Relaxed structures from a DFT study of these cases:
- an O vacancy near the interface of amorphous SiO2 on amorphous InGaZnO4
- an O vacancy with added F near the interface of amorphous SiO2 on amorphous InGaZnO4

They can include metastable forms and reference structures, such as a clean host or a free molecule. Learned potentials proposed many of the starting structures, and made any amorphous part.

A periodic cell (FGa20In20O150Si35Zn20, charge -1), relaxed in r2SCAN:
246
Lattice="11 0 0 0 11 0 0 0 26.3236" pbc="T T T"
O 6.905 4.543 0.08
Si 9.312 10.088 0.097
O 4.724 10.296 0.12
O 7.62 9.973 0.183
O 9.762 0.555 0.45
O 6.723 1.895 0.48
Zn 8.841 2.156 0.611
O 4.648 3.765 0.602
Zn 0.451 5.784 0.568
O 1.545 7.482 0.552
Ga 6.276 0.151 0.742
O 2.163 2.495 0.735
O 2.068 10.411 0.829
In 5.42 5.811 0.95
O 9.545 6.031 0.983
O 6.647 7.493 1.172
O 10.003 9.048 1.168
In 8.643 7.58 1.895
Ga 0.922 8.746 1.893
Zn 3.016 3.877 1.963
In 1.897 1.008 2.204
O 9.062 3.229 2.201
O 1.072 4.739 2.194
O 6.064 10.78 2.512
O 4.314 5.418 2.699
Zn 4.621 9.377 2.685
O 2.726 8.466 2.843
Ga 10.703 3.622 2.872
O 10.969 7.493 3.089
O 6.01 2.847 3.19
O 0.734 10.254 3.157
O 3.513 10.938 3.329
O 0.467 2.029 3.351
O 3.153 2.548 3.447
Zn 7.867 2.486 3.477
O 8.173 8.549 3.681
Ga 5.56 4.516 3.798
Zn 3.677 7.003 3.757
O 7.023 5.633 3.925
Zn 0.821 5.922 3.883
Zn 7.414 10.288 3.875
In 5.042 1.203 4.016
O 8.563 0.83 4.245
Ga 2.256 9.844 4.157
O 5.148 8.232 4.27
O 10.377 4.542 4.509
In 10.649 0.615 4.668
In 9.97 8.183 4.793
O 2.424 6.144 4.941
Zn 6.843 7.41 4.877
Ga 2.563 2.216 5.171
O 6.178 10.895 5.298
O 1.758 0.565 5.405
In 8.413 4.943 5.382
O 4.776 4.59 5.464
O 7.299 3.159 5.595
O 2.653 9.013 5.714
O 10.564 9.848 5.78
O 4.262 1.889 5.922
O 8.602 6.962 5.863
Zn 5.045 9.317 5.979
O 0.198 7.009 6.109
O 10.117 1.87 6.317
O 1.877 3.564 6.281
Zn 10.88 3.663 6.333
Ga 3.164 4.987 6.29
In 7.929 1.24 6.365
Ga 1.9 7.529 6.52
Ga 5.648 3.515 6.745
O 6.225 7.943 6.954
O 9.457 4.776 7.295
In 2.005 10.491 7.259
O 3.021 6.391 7.451
Ga 10.005 6.629 7.507
O 8.169 10.514 7.503
O 6.143 1.833 7.618
O 4.253 10.145 7.576
Ga 4.516 0.966 7.667
O 6.602 4.919 7.669
Zn 10.042 9.832 7.656
O 4.014 3.908 7.906
Ga 7.521 8.834 7.902
O 2.754 1.267 8.214
O 1.576 8.623 8.181
Zn 10.37 1.666 8.348
O 9.22 8.125 8.294
Ga 2.403 3.042 8.449
Zn 5.673 6.608 8.376
O 0.327 0.002 8.469
O 8.501 2.225 8.456
Ga 7.97 4.03 8.606
O 0.566 3.257 8.747
O 0.365 6.162 8.778
Ga 6.836 1.462 9.41
In 2.287 6.967 9.407
O 4.357 7.627 9.49
O 6.846 9.074 9.616
O 5.044 0.708 9.686
Ga 10.78 4.68 9.66
Zn 4.85 4.105 9.847
In 4.766 9.606 9.754
O 6.634 3.296 9.925
O 8.946 4.911 9.929
Zn 0.931 9.65 9.987
O 3.135 3.043 10.246
O 6.274 6.092 10.432
O 3.477 5.561 10.578
O 2.845 10.117 10.736
O 10.313 10.327 10.849
O 7.68 0.687 10.852
In 8.367 9.616 10.916
In 3.143 1.127 10.954
O 1.386 8.009 11.09
Ga 7.923 5.842 11.225
O 0.537 4.974 11.322
Ga 4.772 6.727 11.326
O 9.764 2.519 11.409
Zn 2.367 4.271 11.533
O 8.961 7.301 11.66
Ga 10.569 0.896 11.819
In 7.734 2.651 11.818
O 1.269 1.598 11.945
O 4.761 8.502 12.033
O 5.699 2.502 12.325
In 0.144 6.912 12.352
Zn 10.569 3.836 12.608
O 7.603 4.637 12.585
In 2.698 8.944 12.741
O 7.587 9.468 12.842
O 3.598 1.095 13.033
O 4.563 5.716 13.071
O 9.92 0.058 13.4
O 2.187 6.871 13.38
Si 5.102 1.526 13.511
O 2.445 4.171 13.457
Ga 5.759 9.188 13.525
O 5.928 0.125 13.619
O 10.23 5.501 13.629
Zn 8.518 7.883 13.559
Zn 7.906 0.202 13.728
O 10.411 8.398 13.697
O 1.36 10.177 13.759
In 5.947 4.212 13.9
Si 3.11 5.626 13.899
In 1.893 2.016 13.974
O 8.206 2.095 14.004
O 10.844 2.676 14.128
Si 10.825 9.898 14.154
O 6.631 7.721 14.366
O 4.089 9.205 14.506
O 5.093 2.518 14.758
Si 9.456 2.543 14.972
Si 9.756 5.451 15.177
O 8.651 6.65 15.387
O 9.076 4.028 15.512
O 6.365 5.284 15.535
O 3.413 5.663 15.48
Si 6.996 6.722 15.61
O 10.342 10.041 15.71
O 2.093 2.024 15.942
O 0.036 5.678 16.113
Si 4.072 9.702 16.077
O 9.71 1.553 16.216
O 5.406 10.599 16.244
O 2.746 10.525 16.454
O 7.898 10.767 16.551
Si 9.504 0.019 16.696
O 4.353 3.728 17.013
Si 3.586 5.123 17.015
O 6.657 7.423 17.015
Si 2.493 1.012 17.107
O 4.231 8.482 17.111
Si 6.485 0.21 17.273
O 6.322 1.812 17.394
O 2.082 4.995 17.626
Si 0.552 5.506 17.629
O 3.837 1.39 17.923
Si 4.961 2.561 17.948
O 4.477 6.114 17.932
Si 5.274 7.502 17.87
O 1.294 0.95 18.183
O 9.975 10.785 18.212
O 0.448 6.977 18.293
O 10.576 4.513 18.455
O 6.36 10.556 18.749
Si 10.984 0.743 19.068
O 10.121 2.084 19.32
O 5.764 8.065 19.312
O 5.319 3.2 19.371
O 2.477 7.972 19.621
Si 10.385 3.599 19.781
Si 0.962 7.405 19.752
Si 5.78 9.59 19.908
O 4.228 9.845 20.295
O 0.024 8.561 20.377
O 0.389 0.121 20.495
F 3.349 2.423 20.52
O 3.134 4.767 20.527
O 0.732 3.588 20.658
Si 4.433 3.686 20.682
O 9.144 4.121 20.71
O 0.913 6.156 20.769
Si 3.264 8.675 20.859
O 5.415 5.132 20.955
Si 1.683 4.781 21.163
Si 0.587 9.758 21.32
O 6.616 9.794 21.27
O 4.043 7.519 21.678
O 2.119 9.42 21.741
Si 5.022 6.248 22.013
O 4.897 3.066 22.164
Si 8.799 3.947 22.279
O 6.432 6.95 22.444
O 7.537 2.995 22.543
O 10.769 9.844 22.694
O 1.809 4.752 22.78
Si 6.679 10.377 22.797
O 6.036 0.848 22.92
O 8.869 8.015 22.863
Si 6.072 2.458 23.018
O 10.142 3.405 23.012
O 8.513 5.383 23.061
O 8.271 10.578 23.1
Si 7.807 6.858 23.221
O 4.342 5.554 23.364
Si 9.391 9.466 23.397
Si 2.908 5.037 23.913
O 6.018 9.387 23.873
O 5.832 2.887 24.581
Si 10.56 3.422 24.576
O 0.72 2.33 24.844
O 2.969 3.66 24.798
O 2.365 6.29 24.822
O 7.549 6.911 24.845
O 9.68 9.433 24.986
O 2.968 0.891 25.148
O 2.828 9.06 25.105
O 10.89 4.912 25.181
O 9.126 3.156 25.338
Si 2.237 2.348 25.432
In 8.698 5.26 25.613
In 6.179 8.439 25.637
Si 2.755 7.552 25.747
Si 3.134 10.452 25.92
Si 5.964 3.215 26.141
O 4.308 7.292 26.244

A periodic cell (FGa20In20O150Si35Zn20, charge -1), relaxed in r2SCAN:
246
Lattice="11 0 0 0 11 0 0 0 26.3236" pbc="T T T"
O 6.815 4.586 0.031
O 4.676 10.317 0.133
O 7.579 9.982 0.17
Si 9.269 10.173 0.202
O 6.643 1.932 0.417
O 1.435 7.476 0.459
O 4.566 3.793 0.559
Zn 0.317 5.781 0.637
Zn 8.771 2.23 0.696
O 2.149 2.466 0.749
Ga 6.271 0.19 0.757
O 9.61 0.582 0.822
O 2 10.412 0.791
In 5.325 5.858 0.893
O 9.383 6.096 0.932
O 9.925 9.012 1.168
O 6.239 7.733 1.366
In 8.352 7.652 1.71
Ga 0.869 8.714 1.835
Zn 2.992 3.854 1.965
In 1.929 0.967 2.229
O 1.049 4.715 2.192
O 9.019 3.32 2.265
O 6.122 10.766 2.512
Zn 4.835 9.173 2.578
O 4.322 5.369 2.686
O 2.858 8.365 2.716
Ga 10.705 3.585 2.888
O 0.099 7.448 3.064
O 0.803 10.169 3.149
O 6.011 2.783 3.187
O 0.44 1.972 3.301
O 3.576 10.86 3.256
O 3.143 2.509 3.446
Zn 7.873 2.461 3.518
O 8.168 8.505 3.611
Ga 5.581 4.468 3.764
Zn 3.733 6.948 3.757
O 7.035 5.592 3.906
Zn 0.879 5.877 3.89
Zn 7.487 10.271 3.868
In 5.059 1.119 4.007
Ga 2.382 9.677 4.013
O 8.6 0.817 4.254
O 5.181 8.185 4.32
O 10.436 4.508 4.533
In 10.695 0.574 4.66
In 9.995 8.131 4.679
O 2.473 6.113 4.949
Zn 6.881 7.371 4.864
Ga 2.6 2.198 5.186
In 8.459 4.917 5.336
O 6.243 10.858 5.303
O 1.761 0.582 5.408
O 4.807 4.542 5.442
O 7.346 3.136 5.588
O 2.659 8.996 5.663
O 10.449 9.811 5.719
O 8.642 6.936 5.812
O 4.298 1.841 5.912
Zn 5.104 9.294 5.981
O 0.229 7.01 6.071
O 10.145 1.843 6.313
O 1.921 3.547 6.309
Zn 10.913 3.632 6.342
Ga 3.218 4.966 6.299
In 7.969 1.202 6.358
Ga 1.938 7.506 6.488
Ga 5.701 3.496 6.726
O 6.276 7.928 6.971
In 2.056 10.481 7.207
O 9.482 4.765 7.28
O 3.075 6.389 7.439
Ga 10.036 6.621 7.459
O 6.186 1.821 7.608
Zn 10.07 9.806 7.611
O 4.289 10.128 7.561
O 8.187 10.536 7.599
Ga 4.559 0.951 7.663
O 6.63 4.904 7.66
O 4.058 3.889 7.897
Ga 7.558 8.829 7.916
O 1.624 8.614 8.146
O 2.799 1.244 8.23
Zn 10.408 1.638 8.328
O 9.255 8.105 8.273
Ga 2.436 3.023 8.427
Zn 5.703 6.597 8.362
O 0.366 10.972 8.417
O 8.545 2.22 8.465
Ga 8.014 4.027 8.579
O 0.598 3.235 8.749
O 0.4 6.147 8.743
Ga 6.902 1.444 9.395
In 2.317 6.961 9.38
O 4.386 7.625 9.486
Ga 10.81 4.674 9.637
O 6.88 9.044 9.634
O 5.103 0.694 9.682
In 4.804 9.601 9.741
Zn 4.889 4.101 9.822
O 6.672 3.284 9.912
O 8.976 4.907 9.918
Zn 0.974 9.651 9.935
O 3.174 3.045 10.233
O 6.294 6.076 10.414
O 3.502 5.564 10.57
O 2.883 10.121 10.732
O 10.362 10.344 10.809
O 7.726 0.696 10.879
In 3.189 1.13 10.937
In 8.423 9.616 10.884
O 1.416 8.014 11.06
Ga 7.952 5.858 11.192
O 0.566 4.983 11.305
Ga 4.798 6.734 11.302
O 9.806 2.545 11.393
Zn 2.395 4.269 11.513
O 8.99 7.311 11.634
Ga 10.613 0.918 11.772
In 7.77 2.7 11.779
O 1.313 1.61 11.931
O 4.794 8.504 12.024
O 5.744 2.541 12.339
In 0.171 6.915 12.316
Zn 10.6 3.855 12.598
O 7.643 4.673 12.577
In 2.726 8.953 12.706
O 7.612 9.472 12.803
O 3.639 1.13 13.03
O 4.599 5.736 13.068
O 9.957 0.078 13.347
O 2.479 4.192 13.446
O 2.218 6.889 13.367
Si 5.143 1.556 13.516
Zn 8.536 7.889 13.537
Ga 5.799 9.211 13.498
O 5.968 0.152 13.611
Zn 7.943 0.248 13.584
O 10.258 5.519 13.626
O 10.429 8.405 13.638
O 1.388 10.173 13.744
In 5.991 4.238 13.889
Si 3.143 5.646 13.881
In 1.933 2.045 13.959
O 8.246 2.127 13.973
O 10.89 2.696 14.12
Si 10.843 9.902 14.097
O 6.671 7.773 14.396
O 4.134 9.242 14.483
O 5.136 2.542 14.772
Si 9.494 2.553 14.948
Si 9.784 5.472 15.173
O 8.672 6.66 15.4
O 9.133 4.035 15.52
O 6.379 5.318 15.534
O 3.439 5.685 15.472
Si 7.019 6.753 15.626
O 10.316 10.015 15.64
O 2.168 2.094 15.937
Si 4.116 9.743 16.042
O 0.062 5.744 16.107
O 9.737 1.531 16.169
O 5.43 10.656 16.259
O 2.807 10.591 16.411
O 7.908 10.776 16.591
Si 9.515 10.999 16.642
Si 3.603 5.17 17.007
O 6.663 7.432 17.048
Si 2.549 1.059 17.084
O 4.422 3.801 17.056
O 4.247 8.524 17.082
Si 6.511 0.242 17.294
O 6.356 1.852 17.425
O 2.1 5.008 17.613
Si 0.587 5.58 17.616
Si 5.27 7.558 17.88
O 3.848 1.473 17.981
Si 5.003 2.607 17.951
O 4.453 6.174 17.961
O 10.038 10.716 18.133
O 1.369 0.91 18.158
O 0.566 7.062 18.273
O 10.581 4.623 18.455
O 6.348 10.617 18.781
Si 0.016 0.703 18.971
O 10.195 2.085 19.058
O 5.715 8.141 19.33
O 5.364 3.207 19.422
Si 10.389 3.558 19.656
O 2.548 8.109 19.689
Si 1.079 7.423 19.753
Si 5.793 9.654 19.953
O 0.376 0.078 20.402
O 3.145 4.224 20.359
O 4.263 9.966 20.416
O 0.078 8.455 20.492
O 0.717 3.493 20.575
O 1.195 6.058 20.599
O 9.148 3.903 20.651
Si 4.709 3.993 20.664
O 5.322 5.471 20.937
Si 3.257 8.827 20.968
Si 1.75 4.618 21.05
Si 0.522 9.778 21.335
O 6.672 9.824 21.293
F 9.138 1.53 21.595
O 4.006 7.675 21.836
O 2.069 9.548 21.806
Si 8.946 3.046 22.025
O 4.87 3.127 22.019
Si 5.014 6.452 22.193
O 7.444 3.141 22.586
O 1.897 4.66 22.648
O 10.617 9.982 22.63
O 6.421 7.042 22.665
O 5.928 0.932 22.769
Si 6.58 10.452 22.812
Si 6.009 2.516 22.987
O 10.143 3.363 23.055
O 8.771 8.198 23.124
O 8.11 10.699 23.309
O 4.31 5.554 23.382
O 8.509 5.594 23.546
Si 9.324 9.663 23.516
Si 7.77 7.001 23.556
O 5.755 9.547 23.836
Si 2.84 5.044 23.885
O 5.684 2.92 24.529
Si 10.521 3.349 24.63
O 2.225 6.359 24.635
O 2.867 3.693 24.801
O 0.681 2.236 24.867
O 9.81 9.805 25.048
O 2.966 0.911 25.135
O 7.348 7.204 25.145
O 2.779 9.086 25.066
O 10.927 4.78 25.295
O 9.082 3.062 25.357
Si 2.191 2.344 25.45
In 8.661 5.212 25.546
Si 2.627 7.555 25.648
In 5.891 8.592 25.62
Si 3.079 10.468 25.903
Si 5.877 3.251 26.097
O 4.171 7.233 26.116

A periodic cell (FGa20In20O150Si35Zn20, charge -1), relaxed in r2SCAN:
246
Lattice="11 0 0 0 11 0 0 0 26.3236" pbc="T T T"
Si 9.32 10.046 0.124
O 7.63 9.906 0.208
O 6.761 1.822 0.351
O 4.751 10.091 0.351
O 9.755 0.507 0.512
O 1.58 7.434 0.505
Zn 8.877 2.132 0.605
O 4.71 3.652 0.631
Zn 0.472 5.76 0.57
O 2.166 2.524 0.671
Ga 6.316 0.111 0.773
In 5.381 5.729 0.879
O 2.006 10.295 0.884
O 9.553 5.992 1.037
O 6.625 7.403 1.158
O 10.015 8.985 1.159
Zn 3 3.839 1.878
In 8.623 7.548 1.907
Ga 0.955 8.747 1.869
In 1.867 1.046 2.099
O 9.071 3.212 2.191
O 1.07 4.748 2.201
Zn 4.622 9.416 2.597
O 6.12 10.855 2.552
O 4.31 5.414 2.658
O 2.725 8.47 2.827
Ga 10.708 3.631 2.862
O 10.998 7.498 3.082
O 6.046 2.867 3.183
O 0.716 10.262 3.172
O 3.51 10.972 3.255
O 0.498 2.051 3.352
O 3.191 2.59 3.441
Zn 7.886 2.476 3.481
Zn 3.702 7.017 3.705
O 8.185 8.56 3.675
Ga 5.558 4.534 3.765
O 7.026 5.655 3.918
Zn 0.848 5.93 3.863
Zn 7.42 10.295 3.91
In 5.032 1.234 3.984
Ga 2.274 9.877 4.113
O 5.161 8.273 4.207
O 8.584 0.834 4.264
O 10.376 4.554 4.5
In 10.675 0.62 4.654
In 10.004 8.206 4.771
O 2.451 6.176 4.924
Zn 6.843 7.432 4.853
Ga 2.565 2.248 5.135
O 6.167 10.927 5.303
O 1.784 0.591 5.395
O 4.794 4.618 5.444
In 8.418 4.966 5.366
O 7.317 3.176 5.604
O 2.676 9.048 5.683
O 10.572 9.863 5.793
O 4.271 1.926 5.911
O 8.628 6.985 5.856
Zn 5.03 9.34 5.929
O 0.224 7.028 6.1
O 10.14 1.882 6.309
O 1.887 3.587 6.274
Zn 10.885 3.68 6.304
Ga 3.179 5.007 6.264
In 7.943 1.253 6.362
Ga 1.934 7.551 6.478
Ga 5.654 3.522 6.717
O 6.218 7.956 6.909
In 2.005 10.512 7.233
O 9.463 4.79 7.288
O 3.056 6.418 7.428
Ga 10.011 6.652 7.48
O 8.163 10.527 7.51
Ga 4.524 0.981 7.627
O 6.149 1.847 7.614
O 4.261 10.16 7.557
O 6.596 4.931 7.664
Zn 10.038 9.851 7.657
O 4.024 3.931 7.895
Ga 7.519 8.834 7.866
O 2.77 1.278 8.215
O 1.6 8.641 8.161
Zn 10.389 1.688 8.325
Zn 5.631 6.613 8.312
O 9.218 8.138 8.292
O 8.512 2.233 8.45
Ga 2.417 3.058 8.427
O 0.337 0.017 8.462
Ga 7.977 4.04 8.579
O 0.583 3.27 8.749
O 0.364 6.181 8.769
Ga 6.844 1.463 9.396
In 2.287 6.98 9.377
O 4.363 7.634 9.476
Ga 10.779 4.694 9.64
O 6.838 9.064 9.584
O 5.057 0.712 9.684
In 4.763 9.619 9.703
Zn 4.865 4.131 9.818
O 6.644 3.298 9.917
O 8.944 4.907 9.922
Zn 0.943 9.658 9.955
O 3.154 3.06 10.235
O 6.254 6.068 10.428
O 3.455 5.585 10.57
O 2.853 10.124 10.72
O 10.316 10.318 10.826
O 7.692 0.692 10.85
In 3.16 1.136 10.923
In 8.37 9.606 10.862
O 1.384 8.017 11.076
Ga 7.913 5.844 11.201
O 0.527 4.981 11.313
Ga 4.763 6.739 11.302
O 9.776 2.53 11.398
Zn 2.361 4.277 11.51
O 8.956 7.295 11.644
Ga 10.573 0.899 11.774
In 7.744 2.679 11.781
O 1.276 1.591 11.923
O 4.749 8.496 12.036
O 5.719 2.507 12.334
In 0.137 6.911 12.328
Zn 10.572 3.845 12.603
O 7.616 4.652 12.583
In 2.688 8.945 12.703
O 7.563 9.466 12.786
O 3.605 1.109 13.018
O 4.557 5.716 13.067
O 9.922 0.067 13.363
O 2.437 4.171 13.443
O 2.178 6.873 13.375
Si 5.105 1.534 13.513
Zn 8.501 7.896 13.529
Ga 5.747 9.199 13.51
O 5.926 0.13 13.642
Zn 7.904 0.219 13.608
O 10.247 5.508 13.646
O 10.395 8.4 13.662
O 1.359 10.173 13.745
In 1.893 2.015 13.948
In 5.949 4.218 13.874
Si 3.101 5.626 13.88
O 8.207 2.1 13.973
O 10.849 2.683 14.126
Si 10.818 9.899 14.109
O 6.639 7.764 14.388
O 4.07 9.226 14.499
O 5.089 2.529 14.76
Si 9.45 2.542 14.946
Si 9.747 5.451 15.183
O 8.64 6.647 15.397
O 9.068 4.022 15.505
O 6.34 5.302 15.515
O 3.392 5.658 15.472
Si 6.987 6.733 15.608
O 10.326 10.031 15.665
O 2.106 2.018 15.928
Si 4.04 9.694 16.069
O 9.69 1.545 16.191
O 0.004 5.673 16.156
O 5.365 10.592 16.285
O 2.728 10.524 16.492
O 7.874 10.753 16.506
Si 9.477 0.004 16.635
O 4.381 3.743 17.016
Si 3.57 5.117 16.994
O 6.629 7.405 17.031
Si 2.46 1.018 17.111
O 4.191 8.453 17.08
Si 6.488 0.186 17.262
O 6.298 1.789 17.391
O 2.078 4.933 17.62
Si 0.557 5.483 17.652
Si 4.948 2.547 17.915
Si 5.236 7.5 17.863
O 3.773 1.435 17.986
O 4.434 6.107 17.952
O 1.252 0.964 18.183
O 9.937 10.745 18.152
O 0.538 6.961 18.318
O 10.584 4.505 18.506
O 6.424 10.551 18.754
Si 10.92 0.697 19.026
O 10.056 2.039 19.293
O 5.709 8.081 19.307
O 5.336 3.151 19.371
O 2.57 8.054 19.639
Si 10.341 3.541 19.787
Si 1.121 7.335 19.766
Si 5.816 9.6 19.908
O 4.28 9.953 20.304
O 0.293 -0.001 20.421
O 3.117 4.02 20.451
O 0.133 8.368 20.524
O 1.293 5.982 20.618
O 0.662 3.462 20.698
Si 4.704 3.883 20.652
O 9.116 4.074 20.726
O 5.248 5.401 20.862
Si 3.298 8.81 20.884
Si 1.765 4.531 21.146
Si 0.582 9.71 21.332
O 6.647 9.732 21.281
O 2.145 9.556 21.731
O 4.058 7.683 21.772
O 5.032 3.03 21.97
Si 4.995 6.407 22.105
Si 8.833 3.926 22.318
O 6.462 6.954 22.477
O 7.568 2.972 22.59
O 1.908 4.668 22.735
O 10.772 9.845 22.697
Si 6.689 10.342 22.805
O 6.028 0.813 22.855
O 8.888 8.02 22.862
Si 6.095 2.41 22.994
O 10.178 3.409 23.038
O 8.522 5.382 23.025
O 8.273 10.574 23.106
Si 7.851 6.854 23.249
O 4.339 5.56 23.34
Si 9.4 9.47 23.415
F 2.837 2.236 23.674
Si 2.855 5.156 23.941
O 6.026 9.385 23.907
O 5.73 2.864 24.509
O 2.27 6.579 24.487
Si 10.598 3.417 24.617
O 0.73 2.345 24.936
O 7.595 6.907 24.859
O 9.694 9.439 24.992
O 2.888 9.105 25.126
Si 2.371 2.407 25.249
O 2.816 4.091 25.154
O 10.871 4.948 25.17
O 9.144 3.149 25.346
O 3.186 0.883 25.5
In 8.72 5.242 25.662
Si 2.737 7.573 25.659
In 6.159 8.393 25.666
Si 5.97 3.148 26.081
O 4.285 7.167 26.103
Si 3.177 10.402 26.068
O 6.884 4.505 26.279

A periodic cell (FGa20In20O150Si35Zn20, charge -1), relaxed in r2SCAN:
246
Lattice="11 0 0 0 11 0 0 0 26.3236" pbc="T T T"
O 6.934 4.578 0.009
Si 9.328 10.135 0.11
O 4.755 10.357 0.116
O 7.639 10.021 0.204
O 6.747 1.941 0.413
O 9.777 0.597 0.482
Zn 8.862 2.206 0.586
O 4.687 3.818 0.564
Zn 0.526 5.822 0.551
O 1.585 7.544 0.567
Ga 6.293 0.211 0.736
O 2.229 2.544 0.717
O 2.102 10.475 0.817
In 5.472 5.842 0.943
O 9.62 6.038 1.004
O 6.753 7.481 1.156
O 10.036 9.082 1.157
Zn 3.048 3.922 1.946
In 8.728 7.59 1.923
Ga 0.94 8.795 1.896
In 1.92 1.066 2.185
O 9.078 3.269 2.184
O 1.105 4.779 2.192
O 6.079 10.835 2.505
O 4.34 5.455 2.681
Zn 4.624 9.432 2.671
O 2.734 8.515 2.845
Ga 10.72 3.668 2.853
O 10.967 7.54 3.094
O 0.749 10.303 3.146
O 6.032 2.884 3.167
O 0.489 2.077 3.341
O 3.529 10.986 3.325
O 3.18 2.595 3.439
Zn 7.889 2.519 3.462
Zn 3.691 7.042 3.737
O 8.194 8.582 3.684
Ga 5.574 4.547 3.789
O 7.037 5.663 3.921
Zn 0.829 5.962 3.876
Zn 7.428 10.319 3.857
In 5.063 1.246 4.007
O 8.579 0.861 4.229
O 5.164 8.273 4.245
Ga 2.268 9.899 4.155
O 10.383 4.581 4.493
In 10.664 0.652 4.649
In 9.979 8.223 4.814
O 2.439 6.185 4.926
Zn 6.855 7.442 4.863
Ga 2.579 2.252 5.156
O 6.195 10.928 5.285
O 1.774 0.602 5.394
In 8.418 4.968 5.381
O 4.786 4.62 5.453
O 7.304 3.18 5.582
O 2.656 9.048 5.705
O 10.581 9.893 5.785
O 4.279 1.927 5.916
O 8.611 6.987 5.864
Zn 5.061 9.348 5.961
O 0.21 7.034 6.108
O 10.128 1.903 6.298
O 1.887 3.598 6.263
Zn 10.893 3.696 6.31
Ga 3.171 5.018 6.272
In 7.937 1.259 6.351
Ga 1.913 7.56 6.508
Ga 5.647 3.528 6.732
O 6.227 7.961 6.938
In 2.007 10.517 7.248
O 9.469 4.794 7.285
O 3.031 6.418 7.438
Ga 10.012 6.65 7.503
O 8.163 10.531 7.496
O 6.152 1.849 7.61
O 4.26 10.163 7.559
Ga 4.526 0.983 7.66
O 6.607 4.93 7.659
Zn 10.039 9.868 7.663
O 4.023 3.937 7.902
Ga 7.525 8.844 7.894
O 2.765 1.291 8.199
O 1.586 8.645 8.176
Zn 10.386 1.697 8.323
O 9.229 8.149 8.286
O 8.511 2.234 8.44
Ga 2.42 3.066 8.447
Zn 5.661 6.617 8.352
O 0.338 0.033 8.458
Ga 7.971 4.034 8.596
O 0.583 3.278 8.738
O 0.364 6.18 8.779
Ga 6.849 1.458 9.395
In 2.286 6.98 9.396
O 4.36 7.631 9.482
Ga 10.776 4.691 9.649
O 6.845 9.066 9.609
O 5.052 0.711 9.672
In 4.766 9.612 9.733
Zn 4.867 4.124 9.844
O 6.644 3.29 9.919
O 8.942 4.923 9.912
Zn 0.935 9.653 9.971
O 3.155 3.05 10.243
O 6.243 6.058 10.427
O 3.45 5.574 10.572
O 2.847 10.12 10.716
O 7.685 0.678 10.84
O 10.304 10.323 10.806
In 3.14 1.129 10.941
In 8.362 9.6 10.921
O 1.382 8.011 11.086
Ga 7.902 5.827 11.212
O 0.527 4.968 11.316
Ga 4.754 6.724 11.322
O 9.758 2.532 11.385
Zn 2.36 4.265 11.526
O 8.935 7.285 11.649
Ga 10.556 0.901 11.767
In 7.728 2.637 11.812
O 1.259 1.597 11.919
O 4.741 8.492 12.036
O 5.691 2.477 12.322
In 0.139 6.892 12.336
Zn 10.564 3.831 12.607
O 7.595 4.625 12.577
In 2.678 8.931 12.727
O 7.566 9.452 12.845
O 3.58 1.081 13.024
O 4.547 5.692 13.059
O 9.896 0.057 13.337
O 2.176 6.851 13.377
Si 5.082 1.508 13.509
O 2.429 4.148 13.452
Ga 5.729 9.172 13.534
O 5.901 0.104 13.632
O 10.246 5.492 13.644
Zn 8.498 7.86 13.55
O 10.397 8.395 13.632
Zn 7.882 0.187 13.732
O 1.341 10.186 13.729
In 5.933 4.193 13.882
Si 3.096 5.603 13.891
In 1.87 1.983 13.967
O 8.187 2.086 13.986
O 10.83 2.658 14.12
Si 10.799 9.895 14.085
O 6.593 7.701 14.36
O 4.038 9.176 14.512
O 5.072 2.505 14.752
Si 9.437 2.534 14.956
Si 9.752 5.446 15.188
O 8.627 6.64 15.355
O 9.067 4.017 15.499
O 6.357 5.253 15.523
O 3.417 5.629 15.47
Si 6.972 6.697 15.593
O 10.282 10.012 15.628
O 2.073 1.962 15.942
Si 4.006 9.651 16.087
O 9.671 1.52 16.186
O 10.992 5.695 16.163
O 5.323 10.571 16.247
O 7.826 10.753 16.427
O 2.692 10.472 16.51
Si 9.436 10.976 16.61
O 4.346 3.695 17.023
Si 3.553 5.08 17.004
O 6.626 7.385 17.004
Si 2.411 0.965 17.138
O 4.195 8.429 17.116
Si 6.446 0.157 17.23
O 6.248 1.751 17.385
O 2.055 4.914 17.584
Si 0.521 5.424 17.673
Si 4.904 2.507 17.94
O 4.453 6.059 17.937
Si 5.247 7.451 17.866
O 3.725 1.393 18.008
O 9.866 10.663 18.115
O 1.18 0.893 18.178
O 10.546 4.338 18.38
O 0.454 6.857 18.416
O 6.384 10.483 18.702
Si 10.844 0.603 19.021
O 9.944 1.925 19.275
O 5.761 8.005 19.307
O 5.33 3.103 19.385
Si 10.344 3.437 19.718
O 2.526 7.731 19.779
Si 1.046 7.031 19.921
Si 5.771 9.543 19.868
O 4.202 9.798 20.181
O 3.142 4.105 20.41
O 0.22 10.802 20.356
O 0.66 3.215 20.569
O 1.063 5.593 20.58
Si 4.694 3.875 20.651
O 9.154 4.057 20.676
O 0.134 8.152 20.689
O 5.321 5.365 20.887
Si 3.271 8.661 20.871
O 6.568 9.783 21.248
Si 1.777 4.156 21.328
Si 0.58 9.575 21.328
O 2.155 9.484 21.697
O 4.121 7.666 21.833
O 5.046 3.031 21.989
Si 5.064 6.386 22.11
F 2.177 2.825 22.279
Si 8.884 3.951 22.261
O 6.531 6.97 22.433
O 7.62 3 22.573
O 1.944 5.114 22.711
O 10.832 9.839 22.724
Si 6.711 10.368 22.768
O 6.073 0.846 22.91
O 8.94 8.035 22.865
Si 6.149 2.45 22.987
O 10.238 3.453 23
O 8.582 5.397 23.01
O 8.31 10.584 23.008
Si 7.903 6.867 23.219
O 4.47 5.572 23.412
Si 9.431 9.497 23.39
Si 2.967 5.121 23.915
O 6.092 9.387 23.877
O 5.813 2.926 24.514
Si 10.616 3.461 24.575
O 2.985 3.732 24.783
O 7.63 6.924 24.835
O 0.743 2.357 24.89
O 2.484 6.34 24.897
O 9.665 9.503 24.985
O 3.019 0.948 25.126
O 2.875 9.114 25.111
O 10.944 4.954 25.177
O 9.167 3.199 25.312
Si 2.282 2.403 25.404
In 8.76 5.292 25.637
In 6.267 8.469 25.656
Si 2.823 7.626 25.791
Si 3.172 10.517 25.911
Si 5.983 3.26 26.078
O 4.375 7.395 26.317
